Relaxed surfaces of Y6FeBi2 (P-62m)

Miller indices refer to the conventional cell with roughly a = 8.4 Å, c = 4.2 Å. A slab's termination, or an adsorbate's site, needn't be the most stable one. Unless it was free, the lattice is the bulk crystal's, which may come from another functional.

A (11-20) slab (8 Bi, 4 Fe and 24 Y atoms, net moment 1.9 μB), relaxed in RPBE with the first 18 atoms held:
36
Lattice="4.2571 0 0 0 29.2612 0 0 0 22.4714" pbc="T T F"
Bi 2.129 2.438 9.615
Fe 0 7.315 9.615
Bi 2.129 12.192 9.615
Bi 2.129 17.069 9.615
Fe 0 21.946 9.615
Bi 2.129 26.823 9.615
Y 2.129 5.613 10.598
Y 2.129 9.018 10.598
Y 2.129 20.244 10.598
Y 2.129 23.648 10.598
Y 2.129 0 11.874
Y 2.129 14.631 11.874
Y 0 2.888 12.172
Y 0 11.742 12.172
Y 0 17.519 12.172
Y 0 26.373 12.172
Y 0 7.315 12.951
Y 0 21.946 12.951
Y 2.129 7.315 7.644
Y 2.129 21.946 7.644
Y 0 4.473 8.207
Y 0 10.157 8.207
Y 0 19.104 8.207
Y 0 24.788 8.207
Y 0 0 9.195
Y 0 14.631 9.195
Fe 0 0 13.656
Fe 0 14.631 13.656
Bi 2.129 4.859 13.776
Bi 2.129 9.772 13.776
Bi 2.129 19.489 13.776
Bi 2.129 24.402 13.776
Y 2.129 1.713 14.821
Y 2.129 12.917 14.821
Y 2.129 16.344 14.821
Y 2.129 27.548 14.821

A (11-20) slab (8 Bi, 4 Fe and 24 Y atoms, net moment 1.4 μB), relaxed in RPBE with the first 18 atoms held:
36
Lattice="4.2571 0 0 0 29.2612 0 0 0 22.4714" pbc="T T F"
Y 2.129 7.315 6.394
Y 2.129 21.946 6.394
Y 0 4.473 6.957
Y 0 10.157 6.957
Y 0 19.104 6.957
Y 0 24.788 6.957
Y 0 0 7.945
Y 0 14.631 7.945
Bi 2.129 2.438 8.365
Fe 0 7.315 8.365
Bi 2.129 12.192 8.365
Bi 2.129 17.069 8.365
Fe 0 21.946 8.365
Bi 2.129 26.823 8.365
Y 2.129 5.613 9.348
Y 2.129 9.018 9.348
Y 2.129 20.244 9.348
Y 2.129 23.648 9.348
Y 2.129 0 10.734
Y 2.129 14.631 10.734
Y 0 2.903 10.965
Y 0 11.727 10.965
Y 0 17.534 10.965
Y 0 26.358 10.965
Y 0 7.315 11.865
Y 0 21.946 11.865
Fe 0 0 12.503
Fe 0 14.631 12.503
Bi 2.129 4.87 12.554
Bi 2.129 9.761 12.554
Bi 2.129 19.501 12.554
Bi 2.129 24.391 12.554
Y 2.129 1.721 13.642
Y 2.129 12.909 13.642
Y 2.129 16.352 13.642
Y 2.129 27.54 13.642

A (11-20) slab (8 Bi, 4 Fe and 24 Y atoms, net moment 3.5 μB), relaxed in RPBE with the first 18 atoms held:
36
Lattice="4.2571 0 0 0 29.2612 0 0 0 22.4714" pbc="T T F"
Y 2.129 1.713 6.4
Y 2.129 12.917 6.4
Y 2.129 16.344 6.4
Y 2.129 27.548 6.4
Bi 2.129 4.859 7.446
Bi 2.129 9.772 7.446
Bi 2.129 19.489 7.446
Bi 2.129 24.402 7.446
Fe 0 0 7.565
Fe 0 14.631 7.565
Y 0 7.315 8.271
Y 0 21.946 8.271
Y 0 2.888 9.05
Y 0 11.742 9.05
Y 0 17.519 9.05
Y 0 26.373 9.05
Y 2.129 0 9.348
Y 2.129 14.631 9.348
Y 2.129 5.632 10.657
Y 2.129 8.999 10.657
Y 2.129 20.263 10.657
Y 2.129 23.629 10.657
Bi 2.129 2.361 11.739
Bi 2.129 12.269 11.739
Bi 2.129 16.992 11.739
Bi 2.129 26.9 11.739
Fe 0 7.315 11.761
Fe 0 21.946 11.761
Y 0 0 12.101
Y 0 14.631 12.101
Y 0 4.464 13.027
Y 0 10.167 13.027
Y 0 19.094 13.027
Y 0 24.798 13.027
Y 2.129 7.315 13.677
Y 2.129 21.946 13.677

A (11-20) slab with H added as an adsorbate (16 Bi, 8 Fe, 1 H and 48 Y atoms, net moment 6.1 μB), relaxed in RPBE with the first 36 atoms held:
73
Lattice="8.5142 0 0 0 29.2612 0 0 0 22.4714" pbc="T T F"
Y 2.129 1.713 6.4
Y 6.386 1.713 6.4
Y 2.129 12.917 6.4
Y 6.386 12.917 6.4
Y 2.129 16.344 6.4
Y 6.386 16.344 6.4
Y 2.129 27.548 6.4
Y 6.386 27.548 6.4
Bi 2.129 4.859 7.446
Bi 6.386 4.859 7.446
Bi 2.129 9.772 7.446
Bi 6.386 9.772 7.446
Bi 2.129 19.489 7.446
Bi 6.386 19.489 7.446
Bi 2.129 24.402 7.446
Bi 6.386 24.402 7.446
Fe 0 0 7.565
Fe 4.257 0 7.565
Fe 0 14.631 7.565
Fe 4.257 14.631 7.565
Y 0 7.315 8.271
Y 4.257 7.315 8.271
Y 0 21.946 8.271
Y 4.257 21.946 8.271
Y 0 2.888 9.05
Y 4.257 2.888 9.05
Y 0 11.742 9.05
Y 4.257 11.742 9.05
Y 0 17.519 9.05
Y 4.257 17.519 9.05
Y 0 26.373 9.05
Y 4.257 26.373 9.05
Y 2.129 0 9.348
Y 6.386 0 9.348
Y 2.129 14.631 9.348
Y 6.386 14.631 9.348
Y 2.13 20.282 10.595
Y 6.387 23.611 10.648
Y 2.129 5.634 10.655
Y 6.385 5.633 10.655
Y 2.128 9.002 10.655
Y 6.386 9 10.655
Y 6.386 20.235 10.677
Y 2.128 23.624 10.664
Bi 2.128 2.358 11.741
Bi 6.386 2.358 11.743
Bi 6.385 12.278 11.741
Bi 2.128 16.984 11.671
Bi 2.129 26.893 11.75
Bi 6.385 26.9 11.73
Fe 0 7.316 11.76
Fe 4.257 7.318 11.76
Bi 2.129 12.287 11.752
Bi 6.386 17.035 11.827
Fe 0.003 21.913 11.762
Fe 4.255 21.916 11.762
Y 4.256 -0.002 12.101
Y 4.269 14.644 12.106
Y 8.502 14.642 12.106
Y 0.001 29.258 12.101
Y 0.001 4.466 13.022
Y 4.256 4.465 13.022
Y 0 10.173 13.02
Y 4.257 10.172 13.019
Y 4.279 24.79 13.025
Y 8.492 24.791 13.026
Y 0.171 19.11 13.087
Y 4.087 19.109 13.088
Y 2.129 7.319 13.676
Y 6.386 7.319 13.677
Y 2.13 21.877 13.696
Y 6.386 21.946 13.656
H 2.129 19.624 14.241

A (11-20) slab with CH3 added as an adsorbate (16 Bi, 1 C, 8 Fe, 3 H and 48 Y atoms, net moment 5.8 μB), relaxed in RPBE with the first 36 atoms held:
76
Lattice="8.5142 0 0 0 29.2612 0 0 0 22.4714" pbc="T T F"
Y 2.129 1.713 6.4
Y 6.386 1.713 6.4
Y 2.129 12.917 6.4
Y 6.386 12.917 6.4
Y 2.129 16.344 6.4
Y 6.386 16.344 6.4
Y 2.129 27.548 6.4
Y 6.386 27.548 6.4
Bi 2.129 4.859 7.446
Bi 6.386 4.859 7.446
Bi 2.129 9.772 7.446
Bi 6.386 9.772 7.446
Bi 2.129 19.489 7.446
Bi 6.386 19.489 7.446
Bi 2.129 24.402 7.446
Bi 6.386 24.402 7.446
Fe 0 0 7.565
Fe 4.257 0 7.565
Fe 0 14.631 7.565
Fe 4.257 14.631 7.565
Y 0 7.315 8.271
Y 4.257 7.315 8.271
Y 0 21.946 8.271
Y 4.257 21.946 8.271
Y 0 2.888 9.05
Y 4.257 2.888 9.05
Y 0 11.742 9.05
Y 4.257 11.742 9.05
Y 0 17.519 9.05
Y 4.257 17.519 9.05
Y 0 26.373 9.05
Y 4.257 26.373 9.05
Y 2.129 0 9.348
Y 6.386 0 9.348
Y 2.129 14.631 9.348
Y 6.386 14.631 9.348
Y 2.128 5.647 10.603
Y 6.386 5.602 10.678
Y 2.129 8.984 10.67
Y 6.386 8.968 10.659
Y 2.128 20.265 10.654
Y 6.386 20.263 10.654
Y 2.129 23.634 10.655
Y 6.385 23.632 10.654
Bi 2.128 2.368 11.687
Bi 2.129 12.265 11.75
Bi 6.386 12.272 11.728
Bi 2.129 16.989 11.743
Bi 6.386 16.988 11.743
Bi 6.385 26.912 11.738
Bi 6.385 2.415 11.833
Fe 0.006 7.251 11.788
Fe 4.251 7.252 11.787
Fe 0 21.948 11.758
Fe 4.257 21.947 11.758
Bi 2.129 26.92 11.752
Y 4.269 0.017 12.101
Y 8.502 0.017 12.101
Y 0.001 14.628 12.101
Y 4.256 14.628 12.101
Y 4.279 10.17 13.023
Y 8.493 10.171 13.023
Y 0 19.098 13.021
Y 4.257 19.098 13.021
Y 0 24.806 13.017
Y 4.257 24.806 13.018
Y 0.153 4.486 13.118
Y 4.098 4.488 13.124
Y 2.131 7.271 13.702
Y 6.386 7.328 13.658
Y 2.128 21.952 13.674
Y 6.386 21.952 13.674
C 2.146 4.894 15.105
H 1.284 4.267 15.432
H 3.003 4.267 15.446
H 2.141 5.704 15.866
